Relaxed point defects in AgAlSe2 (I-42d)

Each is one defect in a periodic cell, named by the atoms that it adds and removes. Nearby atoms may have rearranged, and its site needn't be the most stable one. Unless it was free, the lattice is the bulk crystal's, which may come from another functional.

One interstitial Li atom (Ag24Al24LiSe48, charge +1), relaxed in r2SCAN:
97
Lattice="-6.0028 6.0028 -10.9283 -9.0043 -9.0043 -5.4641 -9.0043 9.0043 5.4641" pbc="T T T"
Se -13.273 -1.494 -15.024
Ag -15.027 -0.038 -13.695
Se -13.5 -4.272 -12.287
Se -19.512 1.727 -12.291
Se -13.512 1.757 -12.305
Ag -11.99 -0.018 -10.919
Al -15.103 3.002 -10.938
Al -8.909 3 -10.942
Ag -18.033 6.009 -10.914
Li -12.006 2.997 -10.688
Se -10.288 -4.499 -9.56
Se -13.736 -1.488 -9.567
Se -16.314 1.489 -9.562
Se -19.743 4.502 -9.559
Se -7.701 4.517 -9.566
Se -16.268 7.481 -9.573
Se -10.281 7.496 -9.568
Se -10.258 1.547 -9.542
Se -13.758 4.46 -9.541
Ag -12.024 -3.008 -8.207
Al -15.024 -0.008 -8.197
Al -9 -0.024 -8.162
Ag -18.028 3.005 -8.191
Ag -5.979 3.007 -8.191
Al -21.01 6.005 -8.194
Al -15.014 6.029 -8.154
Al -8.991 6.015 -8.203
Ag -17.997 8.984 -8.213
Ag -11.993 9.01 -8.2
Ag -12.003 3.01 -7.952
Se -16.484 10.704 -6.851
Se -10.497 -7.275 -6.821
Se -16.517 -1.274 -6.828
Se -10.526 -1.28 -6.836
Se -13.541 1.255 -6.797
Se -7.51 1.291 -6.839
Se -16.511 4.728 -6.828
Se -10.47 4.76 -6.792
Se -19.502 7.285 -6.835
Se -13.485 7.284 -6.83
Se -7.505 7.28 -6.82
Ag -9.025 -3.014 -5.478
Al -6 0.012 -5.485
Ag -3.006 3.002 -5.455
Al -18.018 6.002 -5.458
Al -6 6 -5.463
Ag -9.029 8.994 -5.472
Al -12.01 12.006 -5.463
Al -12.011 -0.01 -5.447
Ag -15.022 3.013 -5.437
Ag -8.992 2.999 -5.434
Al -12.007 6.012 -5.436
Ag -14.987 8.996 -5.45
Se -10.734 -4.506 -4.088
Se -13.299 -1.51 -4.104
Se -7.298 -1.487 -4.125
Se -16.746 1.499 -4.097
Se -10.738 1.504 -4.105
Se -4.733 1.496 -4.099
Se -13.283 4.502 -4.092
Se -7.271 4.509 -4.086
Se -16.746 7.52 -4.106
Se -10.729 7.506 -4.082
Se -13.28 10.507 -4.095
Al -6.002 -3.001 -2.835
Ag -2.975 0.04 -2.762
Al -12.027 -3.006 -2.74
Ag -15.02 -0.003 -2.743
Ag -9.014 0.012 -2.742
Al -18.013 3.005 -2.736
Al -12.007 3 -2.729
Al -5.997 3.002 -2.731
Ag -15.016 6.01 -2.739
Ag -9.006 6 -2.724
Al -12.005 9.012 -2.726
Se -4.499 -1.753 -1.374
Se -10.531 -1.705 -1.383
Se -13.511 1.717 -1.378
Se -7.506 1.721 -1.376
Se -16.512 4.284 -1.374
Se -10.501 4.267 -1.366
Se -4.5 4.274 -1.365
Se -13.514 7.731 -1.375
Se -10.511 10.286 -1.358
Ag -17.982 0.011 -0.014
Ag -6.027 0.022 0.007
Al -15.015 2.993 -0.027
Al -8.998 2.999 -0.002
Al -3 3.001 -0.003
Ag -12.001 6.007 -0.029
Ag -6.012 5.997 -0.015
Al -9.016 9.005 0.003
Se -13.719 4.485 1.341
Se -7.721 4.494 1.362
Se -10.29 7.494 1.368
Al -8.986 6.004 2.719
Se -7.501 7.276 4.095
